Relaxed structures from a DFT study of interstitial H near the interface of amorphous HfO2 on amorphous Al2O3

They can include metastable forms and reference structures, such as a clean host or a free molecule. Learned potentials proposed many of the starting structures, and made any amorphous part.

A periodic cell (Al52HHf40O158, charge -1), relaxed in r2SCAN:
251
Lattice="11 0 0 0 11 0 0 0 23.3476" pbc="T T T"
Al 7.812 5.696 0.023
Al 3.321 7.151 0.019
O 0.765 4.502 0.12
O 9.619 3.178 0.318
Hf 0.048 6.507 0.308
Hf 1.216 9.483 0.292
Hf 4.753 2.269 0.444
O 2.454 0.142 0.488
O 3.779 5.445 0.515
O 7.066 7.213 0.622
Hf 8.267 1.811 0.875
Hf 4.498 9.986 0.988
Hf 8.03 8.899 1.089
O 1.752 7.608 1.168
O 9.986 8.145 1.19
O 4.409 7.827 1.338
O 8.531 10.895 1.443
O 1.062 1.94 1.595
O 7.453 4.966 1.627
Hf 5.371 5.815 1.834
O 6.278 9.773 1.833
O 4.403 1.115 2.001
O 5.05 3.74 1.953
O 10.102 5.545 1.985
Hf 10.83 3.579 2.098
H 9.649 1.978 2.274
O 0.837 9.874 2.299
O 7.03 1.74 2.639
Hf 2.322 0.728 2.718
O 3.392 9.921 2.666
O 1.468 4.309 2.992
Hf 2.86 7.984 3.074
Hf 10.617 8.407 3.152
O 8.416 9.025 3.186
O 3.815 6.244 3.265
Hf 8.414 5.309 3.393
Hf 7.343 10.873 3.365
O 6.525 6.48 3.503
Hf 5.262 2.642 3.669
O 1.109 7.189 3.681
O 9.517 3.665 3.789
O 3.438 1.831 4.108
O 9.423 6.992 4.191
O 1.21 0.845 4.395
O 6.971 3.958 4.357
Hf 2.47 5.07 4.429
O 8.898 0.531 4.534
O 4.417 4.253 4.573
O 6.291 9.72 4.708
Hf 7.433 7.929 4.75
Hf 8.34 2.509 5.049
O 3.204 8.441 4.989
O 10.764 9.173 5.009
O 6.39 1.551 5.175
Hf 10.73 0.136 5.482
O 1.83 3.491 5.534
Hf 5.709 5.511 5.607
O 7.76 5.997 5.67
O 5.717 7.527 5.886
O 1.446 6.069 6.026
Hf 4.624 9.27 6.014
O 4.122 0.23 6.071
Hf 2.594 1.626 6.051
Hf 10.617 7.205 6.079
O 10.275 2.075 6.183
O 10.13 5.169 6.177
O 8.512 8.646 6.224
O 1.392 0.036 6.811
O 3.921 5.601 6.78
O 4.263 2.782 6.876
O 8.139 3.211 6.887
Hf 0.673 4.155 7.032
Hf 5.603 1.247 7.181
O 0.964 8.212 7.332
O 9.888 10.641 7.429
O 7.696 0.865 7.532
O 6.353 5.007 7.501
Hf 8.461 5.147 7.474
Hf 7.911 9.873 7.597
Hf 2.615 6.938 7.693
O 5.865 10.124 7.667
O 1.613 2.449 7.83
O 9.591 7.003 7.836
O 3.72 8.691 7.864
Hf 9.413 1.824 8.074
O 10.081 3.826 8.414
Hf 4.725 4.169 8.375
O 1.483 5.374 8.433
Hf 0.654 9.953 8.352
O 3.875 0.814 8.665
O 5.904 2.503 8.816
O 4.088 5.965 9.334
O 0.002 0.852 9.363
O 8.383 9.266 9.38
Hf 4.302 9.957 9.427
O 8.405 5.517 9.527
Hf 2.216 1.691 9.61
O 3.203 3.554 9.668
O 2.13 10.361 9.738
Hf 9.436 7.366 9.856
O 10.984 8.726 9.913
O 8.841 2.218 9.985
O 2.189 7.338 9.956
O 5.798 8.488 10.026
Hf 2.181 5.264 10.326
O 5.888 0.019 10.377
Hf 9.588 4.074 10.509
O 0.796 3.792 10.552
Hf 5.558 2.026 10.769
O 5.596 4.06 10.833
Hf 4.563 7.159 10.899
O 10.55 6.075 10.999
Hf 7.244 9.654 11.065
O 3.71 1.524 11.232
O 3.65 8.98 11.237
Hf 10.207 0.851 11.278
Hf 1.53 8.905 11.34
O 8.393 7.908 11.496
O 1.285 1.458 11.59
O 8.28 0.282 11.759
O 8.269 4.473 12.045
O 3.219 5.978 12.024
O 6.164 6.535 12.046
O 10.162 2.708 12.103
Al 6.532 4.785 12.065
O 10.986 10.127 12.1
Al 0.869 3.184 12.223
O 6.476 2.082 12.624
Al 2.75 1.223 12.716
Al 10.757 6.296 12.76
O 1.127 7.471 12.84
Al 7.51 7.367 12.975
O 6.837 9.123 13
O 0.647 4.789 13.09
O 2.137 10.465 13.202
Al 8.13 1.357 13.292
O 2.25 2.927 13.349
O 4.249 0.66 13.642
O 9.088 6.364 13.562
Al 2.747 6.631 13.635
O 9.828 0.739 13.684
O 6.599 4.604 13.853
Al 0.345 10.676 13.861
Al 8.387 4.559 13.963
O 3.559 8.211 13.994
Al 5.637 1.578 14.129
Al 3.587 10.033 14.248
O 8.642 2.823 14.281
O 7.027 0.509 14.501
O 4.383 5.88 14.484
Al 1.539 4.092 14.668
O 6.769 7.309 14.734
Al 6.847 9.749 14.662
O 0.882 1.206 14.872
Al 10.228 2.117 14.903
Al 4.918 7.545 15.014
Al 5.398 4.621 15.12
O 1.957 5.843 15.069
O 10.845 9.637 15.207
O 10.851 3.809 15.332
O 5.195 9.514 15.292
O 5.241 2.811 15.361
O 8.243 9.19 15.598
O 8.443 5.205 15.779
O 3.072 10.798 15.771
Al 8.225 7.305 15.873
Al 2.209 1.34 16.027
O 2.423 3.197 15.977
O 9.998 7.079 16.2
O 9.673 1.212 16.32
Al 9.351 10.413 16.343
Al 10.262 5.18 16.421
Al 0.078 8.45 16.498
O 4.33 7.362 16.678
Al 2.292 6.253 16.808
O 5.875 4.892 16.864
Al 4.37 10.293 16.982
Al 5.53 2.393 17.13
O 1.644 7.917 17.147
O 5.31 0.725 17.307
O 7.272 2.841 17.346
Al 7.658 4.652 17.309
O 0.74 5.504 17.345
O 7.385 7.176 17.472
Al 8.539 1.647 17.563
O 10.373 9.69 17.63
O 8.035 10.971 17.593
O 2.511 1.541 17.733
Al 2.576 3.381 17.772
Al 5.64 7.623 17.811
O 9.601 4.361 17.907
O 3.219 5.173 17.883
O 5.559 9.342 18.024
O 2.99 10.053 18.19
O 4.441 3.163 18.387
Al 4.933 4.974 18.448
Al 2.14 8.646 18.687
Al 6.909 10.248 18.7
O 1.195 3.539 18.93
Al 0.184 5.049 19.019
O 7.642 5.124 19.045
O 9.171 2.039 19.131
Al 2.736 0.493 19.233
O 5.345 6.576 19.164
Al 10.725 10.36 19.241
Al 8.043 6.969 19.256
O 0.902 0.611 19.538
O 9.764 6.885 19.502
O 7.7 8.861 19.494
Al 8.835 3.832 19.562
O 0.707 8.971 19.685
O 3.095 7.908 19.935
O 1.148 6.252 19.961
O 6.746 0.427 20.089
Al 1.054 2.286 20.165
O 2.807 1.985 20.257
O 5.389 4.428 20.262
Al 4.026 3.209 20.404
O 9.482 10.763 20.395
Al 8.312 1.275 20.549
O 10.281 4.261 20.5
Al 0.032 7.545 20.49
O 3.82 10.638 20.528
O 7.869 3.036 20.843
Al 2.722 6.303 20.784
Al 5.76 6.074 20.983
O 7.289 6.974 20.969
O 3.011 4.527 21.111
Al 4.021 8.875 21.132
Al 7.286 8.705 21.2
Al 5.328 0.296 21.258
O 5.121 2.233 21.426
O 5.703 9.366 21.51
Al 6.447 3.464 21.686
O 4.36 6.958 21.711
O 0.538 2.427 21.859
Al 9.557 10.607 22.148
O 0.107 8.1 22.202
O 8.523 1.005 22.32
Al 10.431 3.915 22.274
O 6.444 5.087 22.406
O 1.964 6.348 22.423
O 8.409 9.275 22.443
O 9.463 5.624 22.679
O 3.145 8.952 22.758
Al 2.523 4.556 22.898
O 0.107 10.951 22.863
O 5.205 0.364 23.036
Al 1.422 1.562 23.225
O 2.894 2.794 23.185
O 6.674 2.715 23.337

A periodic cell (Al52HHf40O158, charge -1), relaxed in r2SCAN:
251
Lattice="11 0 0 0 11 0 0 0 23.3476" pbc="T T T"
Al 3.327 7.203 0.025
O 0.753 4.594 0.131
Al 7.698 5.671 0.075
Hf 0.007 6.626 0.062
Hf 1.248 9.56 0.327
Hf 4.703 2.3 0.437
O 2.463 0.236 0.537
O 9.724 3.016 0.532
O 3.741 5.497 0.551
O 7.013 7.215 0.666
Hf 8.202 1.8 0.808
Hf 4.503 10.032 1.003
O 1.714 7.64 1.149
O 9.927 8.126 1.138
Hf 8.011 8.899 1.099
O 4.393 7.857 1.379
O 8.57 10.935 1.492
O 1.022 1.986 1.706
O 7.396 4.949 1.673
O 6.284 9.818 1.847
Hf 5.329 5.838 1.888
O 4.437 1.152 2.02
O 5.036 3.751 1.952
Hf 0.053 3.827 2.143
O 10.136 5.638 2.077
O 0.806 9.835 2.334
O 7.095 1.762 2.64
O 3.373 9.96 2.657
Hf 2.352 0.776 2.764
O 1.645 4.409 3.058
Hf 2.866 8.008 3.059
Hf 10.652 8.252 3.08
O 8.417 9.001 3.173
O 3.886 6.295 3.347
Hf 8.433 5.249 3.369
Hf 7.381 10.875 3.375
O 9.539 3.461 3.548
O 6.566 6.458 3.548
Hf 5.304 2.641 3.661
O 1.182 7.139 3.709
O 3.488 1.841 4.146
O 9.405 6.957 4.214
O 7.071 3.942 4.371
O 8.965 0.521 4.498
O 1.265 0.845 4.454
O 4.503 4.237 4.601
Hf 2.588 5.167 4.599
Hf 7.459 7.923 4.753
O 6.352 9.736 4.751
O 10.773 9.111 4.938
Hf 8.395 2.478 5.045
O 3.214 8.525 4.953
O 6.444 1.533 5.158
Hf 10.77 0.05 5.466
O 1.901 3.511 5.578
Hf 5.711 5.547 5.64
O 7.748 6.025 5.759
O 5.763 7.576 5.916
Hf 4.633 9.267 6.026
O 4.163 0.251 6.088
Hf 2.614 1.619 6.096
O 10.059 5.07 6.118
O 1.328 6.049 6.064
Hf 10.531 7.181 6.075
O 10.285 2.05 6.174
O 8.584 8.593 6.241
O 3.813 5.844 6.494
O 1.414 -0.001 6.83
O 8.11 3.156 6.906
O 4.331 2.804 6.991
Hf 0.637 4.128 7.017
Hf 5.648 1.23 7.173
O 0.918 8.202 7.32
O 9.903 10.601 7.406
O 7.729 0.808 7.504
O 6.28 4.989 7.524
Hf 8.426 5.091 7.48
Hf 7.914 9.822 7.588
Hf 2.554 6.939 7.669
O 5.871 10.114 7.697
O 1.593 2.415 7.838
O 9.603 6.904 7.858
O 3.692 8.686 7.85
Hf 9.433 1.778 8.067
O 10.07 3.791 8.415
O 1.491 5.327 8.42
Hf 0.648 9.924 8.366
Hf 4.865 4.025 8.601
O 3.86 0.785 8.675
O 5.993 2.352 8.913
O 4.107 5.892 9.297
O 10.993 0.802 9.371
O 8.394 9.229 9.375
Hf 4.279 9.924 9.421
O 8.376 5.463 9.537
Hf 2.203 1.65 9.617
O 3.18 3.504 9.693
O 2.122 10.329 9.754
O 2.228 7.299 9.949
Hf 9.436 7.313 9.86
O 10.992 8.666 9.922
O 8.857 2.163 9.985
O 5.793 8.441 10.013
Hf 2.174 5.218 10.307
O 5.855 10.936 10.424
O 0.781 3.755 10.549
Hf 9.576 4.029 10.51
O 5.61 3.981 10.779
Hf 5.587 1.89 10.864
Hf 4.532 7.125 10.863
O 10.541 6.026 10.997
Hf 7.244 9.586 11.066
O 3.644 8.947 11.239
Hf 10.185 0.822 11.29
O 3.711 1.481 11.254
Hf 1.525 8.876 11.358
O 8.376 7.847 11.491
O 1.276 1.423 11.593
O 8.242 0.256 11.764
O 8.241 4.41 12.035
Al 6.51 4.74 12.045
O 3.22 5.929 12.016
O 6.139 6.484 12.021
O 10.156 2.676 12.114
O 10.97 10.092 12.104
Al 0.864 3.151 12.222
Al 2.734 1.187 12.734
O 6.455 2.056 12.69
Al 10.75 6.251 12.76
O 1.119 7.429 12.828
Al 7.488 7.308 12.975
O 6.841 9.076 13.002
O 0.645 4.752 13.085
O 2.124 10.426 13.207
Al 8.111 1.309 13.321
O 2.24 2.89 13.352
O 9.074 6.306 13.545
Al 2.754 6.586 13.635
O 4.232 0.63 13.668
O 9.811 0.702 13.684
O 6.575 4.577 13.838
Al 0.329 10.639 13.871
Al 8.364 4.519 13.96
O 3.54 8.176 14.004
Al 5.617 1.531 14.197
O 8.62 2.783 14.289
Al 3.569 9.995 14.269
O 7.015 0.459 14.523
O 4.373 5.858 14.499
Al 1.523 4.054 14.669
O 6.76 7.279 14.738
Al 6.835 9.696 14.671
O 0.866 1.169 14.873
Al 10.214 2.085 14.904
Al 4.904 7.525 15.031
Al 5.397 4.604 15.131
O 1.942 5.805 15.062
O 10.823 9.605 15.217
O 10.827 3.776 15.316
O 5.18 9.484 15.292
O 5.228 2.8 15.382
O 8.227 9.158 15.622
O 8.41 5.176 15.776
O 3.041 10.754 15.789
Al 8.208 7.275 15.891
Al 2.182 1.301 16.047
O 2.391 3.156 15.983
O 9.98 7.048 16.196
O 9.657 1.189 16.325
Al 10.226 5.134 16.416
Al 9.333 10.389 16.362
Al 0.058 8.422 16.515
O 4.355 7.363 16.698
Al 2.231 6.213 16.807
O 5.875 4.869 16.877
Al 4.339 10.264 17.014
O 1.636 7.889 17.139
Al 5.503 2.379 17.152
O 5.265 0.713 17.272
Al 7.66 4.613 17.333
O 0.697 5.458 17.331
O 7.245 2.808 17.377
O 7.387 7.158 17.499
Al 8.534 1.634 17.579
O 10.364 9.675 17.644
O 8.025 10.957 17.606
O 2.466 1.523 17.755
Al 2.53 3.363 17.779
O 3.204 5.146 17.841
Al 5.647 7.617 17.839
O 9.547 4.298 17.881
O 5.561 9.339 18.06
O 2.958 10.04 18.218
O 4.407 3.147 18.403
Al 4.907 4.962 18.432
Al 2.128 8.602 18.7
Al 6.929 10.22 18.726
O 1.167 3.554 18.953
Al 0.174 5.104 19.05
O 7.653 5.109 19.073
O 9.169 2.013 19.151
O 5.314 6.554 19.175
Al 2.704 0.491 19.265
Al 8.101 6.937 19.263
Al 10.734 10.328 19.265
O 9.842 6.82 19.437
O 7.744 8.841 19.509
O 0.879 0.61 19.591
Al 8.844 3.807 19.582
O 0.698 8.93 19.685
O 1.28 6.31 19.816
O 3.15 7.962 19.95
O 6.756 0.428 20.089
Al 1.012 2.309 20.202
O 5.397 4.411 20.247
O 2.768 2.003 20.282
Al 3.999 3.216 20.399
O 9.502 10.742 20.431
O 10.27 4.251 20.529
O 3.833 10.67 20.541
Al 8.328 1.241 20.565
Al 0.081 7.484 20.557
Al 2.779 6.346 20.757
O 7.886 3.012 20.886
Al 5.76 6.075 20.974
O 7.31 6.957 20.976
O 3.035 4.564 21.13
Al 4.045 8.918 21.149
Al 7.303 8.694 21.209
Al 5.339 0.318 21.262
O 5.095 2.24 21.426
O 5.733 9.392 21.509
Al 6.422 3.473 21.647
H 10.788 6.259 21.628
O 4.394 6.992 21.73
O 0.5 2.474 21.906
O 0.165 8.448 22.221
Al 9.626 10.559 22.182
O 8.509 0.944 22.334
Al 10.357 3.912 22.359
O 6.366 5.076 22.416
O 1.994 6.452 22.377
O 8.41 9.265 22.463
O 3.196 9.018 22.796
Al 2.51 4.617 22.896
O 9.312 5.414 22.863
O 0.101 0.083 22.98
O 5.212 0.396 23.045
O 2.842 2.855 23.238
Al 1.325 1.597 23.302
O 6.655 2.717 23.315

A periodic cell (Al52HHf40O158, net moment 1 μB), relaxed in r2SCAN:
251
Lattice="11 0 0 0 11 0 0 0 23.3476" pbc="T T T"
Al 3.326 7.174 0.01
O 0.775 4.529 0.144
Hf 0.063 6.563 0.253
Hf 1.216 9.52 0.32
Hf 4.724 2.302 0.436
O 2.445 0.181 0.508
O 9.674 3.121 0.472
O 3.773 5.466 0.522
O 7.104 7.249 0.62
Hf 8.202 1.851 0.811
Hf 4.524 10.002 0.963
Hf 8.061 8.927 1.087
O 1.756 7.629 1.16
O 10.036 8.21 1.159
O 4.434 7.838 1.323
O 8.585 10.96 1.441
O 7.492 4.979 1.592
O 1.044 1.966 1.653
Hf 5.377 5.831 1.837
O 6.316 9.826 1.806
O 5.077 3.765 1.949
O 4.42 1.154 2.003
O 10.191 5.634 2.008
Hf 0.056 3.765 2.148
H 9.945 1.35 2.279
O 0.862 9.895 2.323
O 7.071 1.765 2.611
O 3.427 9.939 2.636
Hf 2.362 0.735 2.748
O 1.626 4.417 3.045
Hf 2.906 7.996 3.059
Hf 10.667 8.368 3.143
O 8.441 9.047 3.17
Hf 8.437 5.277 3.344
O 3.908 6.278 3.31
Hf 7.372 10.894 3.375
O 6.595 6.475 3.484
O 9.548 3.517 3.571
Hf 5.294 2.64 3.655
O 1.177 7.204 3.684
O 3.483 1.833 4.131
O 9.427 6.977 4.174
O 7.073 3.969 4.335
O 1.254 0.868 4.427
O 8.953 0.555 4.497
O 4.5 4.229 4.604
Hf 2.599 5.16 4.594
Hf 7.459 7.937 4.731
O 6.343 9.751 4.72
O 3.216 8.527 4.946
O 10.773 9.172 4.977
O 6.445 1.554 5.141
Hf 8.381 2.514 5.051
Hf 10.768 0.12 5.483
O 1.899 3.518 5.563
Hf 5.71 5.553 5.628
O 7.75 6.042 5.728
O 5.758 7.584 5.867
O 1.326 6.063 6.033
Hf 4.634 9.281 6.019
O 4.171 0.261 6.072
Hf 2.628 1.636 6.094
O 10.054 5.099 6.127
Hf 10.526 7.191 6.08
O 10.283 2.093 6.179
O 8.575 8.614 6.217
O 3.81 5.863 6.462
O 1.415 0.028 6.821
O 8.095 3.183 6.904
O 4.335 2.817 6.986
Hf 0.632 4.136 7.007
Hf 5.646 1.24 7.177
O 0.914 8.215 7.31
O 9.902 10.63 7.408
O 7.726 0.828 7.493
O 6.274 5.017 7.51
Hf 8.42 5.119 7.479
Hf 2.551 6.956 7.649
Hf 7.923 9.84 7.58
O 5.88 10.119 7.678
O 1.597 2.435 7.828
O 3.695 8.7 7.835
O 9.584 6.938 7.851
Hf 9.422 1.803 8.08
O 10.063 3.813 8.412
O 1.49 5.343 8.396
Hf 0.647 9.942 8.358
Hf 4.871 4.04 8.605
O 3.862 0.793 8.651
O 5.995 2.366 8.91
O 4.112 5.91 9.284
O 10.991 0.827 9.364
O 8.392 9.252 9.371
Hf 4.28 9.934 9.413
O 8.37 5.488 9.532
Hf 2.211 1.666 9.604
O 3.177 3.525 9.673
O 2.123 10.348 9.741
O 2.22 7.319 9.923
Hf 9.427 7.337 9.861
O 10.988 8.691 9.911
O 8.847 2.188 9.985
O 5.793 8.458 10.005
Hf 2.176 5.242 10.287
O 5.856 10.953 10.407
O 0.777 3.797 10.55
Hf 9.576 4.057 10.512
O 5.614 3.998 10.773
Hf 5.606 1.905 10.863
Hf 4.538 7.139 10.855
O 10.527 6.055 11.001
Hf 7.244 9.61 11.062
O 3.721 1.508 11.233
O 3.639 8.96 11.225
Hf 10.191 0.844 11.286
Hf 1.522 8.892 11.344
O 8.37 7.87 11.489
O 1.285 1.454 11.578
O 8.245 0.276 11.762
O 8.244 4.438 12.039
Al 6.51 4.753 12.047
O 3.209 5.953 11.999
O 6.136 6.497 12.018
O 10.16 2.699 12.105
O 10.98 10.118 12.095
Al 0.867 3.18 12.218
Al 2.745 1.217 12.716
O 6.473 2.086 12.687
Al 10.743 6.277 12.762
O 1.115 7.452 12.821
Al 7.48 7.329 12.969
O 6.828 9.095 12.994
O 0.634 4.775 13.096
O 2.13 10.461 13.202
Al 8.124 1.333 13.32
O 2.245 2.917 13.348
O 4.253 0.647 13.636
O 9.066 6.337 13.555
Al 2.742 6.612 13.618
O 9.823 0.729 13.678
O 6.576 4.59 13.843
Al 0.34 10.668 13.863
Al 8.367 4.542 13.964
O 3.54 8.2 13.988
Al 5.628 1.552 14.183
Al 3.578 10.022 14.25
O 8.634 2.809 14.29
O 7.022 0.478 14.52
O 4.368 5.868 14.476
Al 1.525 4.091 14.667
O 6.75 7.296 14.733
Al 6.833 9.714 14.661
O 0.872 1.202 14.874
Al 10.225 2.114 14.906
Al 4.894 7.533 15.011
Al 5.383 4.612 15.121
O 1.946 5.843 15.063
O 10.829 9.631 15.204
O 10.839 3.804 15.341
O 5.178 9.501 15.291
O 5.227 2.802 15.386
O 8.229 9.173 15.605
O 8.425 5.197 15.784
O 3.072 10.812 15.768
Al 8.21 7.293 15.873
Al 2.196 1.347 16.03
O 2.412 3.202 15.977
O 9.984 7.072 16.197
O 9.66 1.208 16.318
Al 9.329 10.409 16.342
Al 10.253 5.18 16.424
Al 0.06 8.447 16.495
O 4.306 7.346 16.676
Al 2.286 6.261 16.8
O 5.856 4.892 16.87
Al 4.35 10.305 16.989
O 1.63 7.923 17.143
Al 5.517 2.398 17.156
O 5.311 0.724 17.33
Al 7.641 4.662 17.321
O 0.734 5.506 17.344
O 7.259 2.849 17.359
O 7.366 7.171 17.472
Al 8.527 1.653 17.559
O 10.353 9.689 17.627
O 8.021 10.976 17.596
O 2.495 1.555 17.738
Al 2.547 3.394 17.77
Al 5.62 7.624 17.802
O 9.595 4.379 17.926
O 3.202 5.179 17.89
O 5.53 9.34 18.02
O 2.967 10.075 18.192
O 4.42 3.169 18.408
Al 4.914 4.984 18.447
Al 2.125 8.661 18.677
Al 6.874 10.264 18.686
O 1.178 3.548 18.941
Al 0.17 5.055 19.021
O 9.154 2.053 19.129
O 7.628 5.134 19.06
Al 2.703 0.513 19.24
O 5.33 6.588 19.167
Al 10.703 10.377 19.23
Al 8.021 6.983 19.257
O 0.87 0.635 19.545
O 9.742 6.893 19.499
O 7.663 8.875 19.493
Al 8.831 3.846 19.575
O 0.694 8.993 19.673
O 3.078 7.928 19.933
O 1.131 6.264 19.956
O 6.722 0.441 20.084
Al 1.015 2.308 20.186
O 2.768 1.998 20.28
O 5.372 4.444 20.265
Al 3.994 3.22 20.385
O 9.464 10.781 20.394
Al 8.287 1.286 20.53
O 10.276 4.248 20.533
Al 0.017 7.565 20.46
O 3.803 10.656 20.527
Al 2.706 6.322 20.77
O 7.854 3.049 20.851
Al 5.742 6.101 20.976
O 7.281 6.993 20.989
O 3 4.546 21.112
Al 4.003 8.9 21.129
Al 7.268 8.731 21.203
Al 5.305 0.323 21.251
O 5.09 2.254 21.416
O 5.684 9.389 21.535
Al 6.407 3.501 21.641
O 4.345 6.981 21.709
O 0.506 2.436 21.897
Al 9.553 10.632 22.144
O 0.086 8.11 22.172
O 8.496 1.024 22.309
Al 10.401 3.899 22.333
O 6.413 5.11 22.406
O 1.958 6.368 22.418
O 8.399 9.309 22.44
O 9.461 5.574 22.71
O 3.14 8.982 22.766
Al 2.526 4.583 22.892
O 0.093 10.974 22.883
O 5.2 0.407 23.032
O 2.861 2.821 23.213
Al 1.391 1.579 23.259
O 6.65 2.743 23.3
Al 7.796 5.731 23.334
